Relaxed structures: Co2Pt4AuCu

In Co2Pt4AuCu, every Cu atom was replaced by Ni or Pd. Each began in the structure of Co2Pt4AuCu, and the atoms and the lattice relaxed within its symmetry.

Co2Pt4AuNi (P4mm), spin-polarized, relaxed in r2SCAN (VASP):
{"group": "P4mm", "cell": {"a": 2.728, "c": 15.159}, "sites": [["Au", "1a", 0, 0, 0.5026], ["Co", "1a", 0, 0, 0.2414], ["Co", "1a", 0, 0, 0.9993], ["Ni", "1a", 0, 0, 0.7608], ["Pt", "1b", 0.5, 0.5, 0.1188], ["Pt", "1b", 0.5, 0.5, 0.3569], ["Pt", "1b", 0.5, 0.5, 0.647], ["Pt", "1b", 0.5, 0.5, 0.8795]]}

Co2Pt4AuPd (P4mm), spin-polarized, relaxed in r2SCAN (VASP):
{"group": "P4mm", "cell": {"a": 2.732, "c": 15.624}, "sites": [["Au", "1a", 0, 0, 0.4943], ["Co", "1a", 0, 0, 0.0063], ["Co", "1a", 0, 0, 0.2413], ["Pd", "1a", 0, 0, 0.7619], ["Pt", "1b", 0.5, 0.5, 0.1232], ["Pt", "1b", 0.5, 0.5, 0.3532], ["Pt", "1b", 0.5, 0.5, 0.6325], ["Pt", "1b", 0.5, 0.5, 0.8935]]}
